Relaxed point defects in CoNiSi4 (R-3m)

Each is one defect in a periodic cell, named by the atoms that it adds and removes. Nearby atoms may have rearranged, and its site needn't be the most stable one. Unless it was free, the lattice is the bulk crystal's, which may come from another functional.

Cu in place of one Si atom (Co11CuNi11Si43), relaxed in r2SCAN:
66
Lattice="-7.5443 -2.1778 6.1576 -1.8861 -7.6224 -6.1576 7.5443 -6.5335 0" pbc="T T T"
Si -0.055 -8.69 -5.379
Si 0.008 -10.906 -3.878
Si 3.774 -10.874 -3.878
Si 1.893 -7.626 -3.872
Cu -1.887 -7.626 -3.832
Ni 1.904 -11.993 -3.082
Ni 3.793 -8.69 -3.071
Ni -3.866 -8.773 -3.042
Ni 0.092 -8.773 -3.042
Ni -1.883 -5.334 -3.049
Si 0.006 -13.066 -2.281
Si -5.702 -9.819 -2.259
Si -1.887 -9.752 -2.308
Si 1.933 -9.819 -2.267
Si 5.673 -9.758 -2.256
Si -3.717 -6.567 -2.312
Si -0.052 -6.566 -2.314
Si -7.546 -8.71 -0.75
Si -5.678 -11.976 -0.717
Si -1.886 -11.982 -0.735
Si 1.905 -11.989 -0.749
Si -3.78 -8.721 -0.729
Si 0.013 -8.721 -0.732
Si 3.794 -8.698 -0.721
Si 1.872 -5.451 -0.748
Si -1.883 -5.435 -0.734
Si 0.001 -2.174 -0.746
Co -3.778 -13.061 0.005
Co 0.006 -13.068 -0.008
Co -5.673 -9.804 0.015
Co -1.883 -9.803 -0.003
Co 1.909 -9.808 0.004
Co -3.768 -6.538 -0.005
Co -0.004 -6.541 -0.008
Co 3.771 -6.521 -0.004
Co -1.879 -3.258 0.019
Co 1.874 -3.274 0.006
Si -3.776 -10.885 0.742
Si 0.009 -10.892 0.724
Si -5.659 -7.624 0.732
Si -1.889 -7.624 0.725
Si 1.889 -7.621 0.724
Si -3.76 -4.362 0.745
Si -0.004 -4.362 0.739
Si 3.766 -4.353 0.736
Si -1.887 -14.198 0.767
Si 5.7 -7.588 0.778
Si -1.876 -9.792 2.267
Si 1.896 -9.798 2.272
Si -7.54 -6.523 2.267
Si -3.786 -6.539 2.266
Si -0.009 -6.532 2.263
Si 3.769 -6.539 2.269
Si -1.895 -3.282 2.287
Ni 0.013 -10.876 3.063
Ni -5.671 -7.624 3.076
Ni -1.901 -7.612 3.061
Ni 1.874 -7.615 3.059
Ni -3.786 -4.375 3.091
Ni -0.001 -4.362 3.082
Si -0.009 -8.699 3.845
Si -3.779 -8.698 3.881
Si -5.671 -5.451 3.89
Si -1.891 -5.442 3.889
Si -1.891 -7.613 5.408
Co -0.004 -8.705 6.049
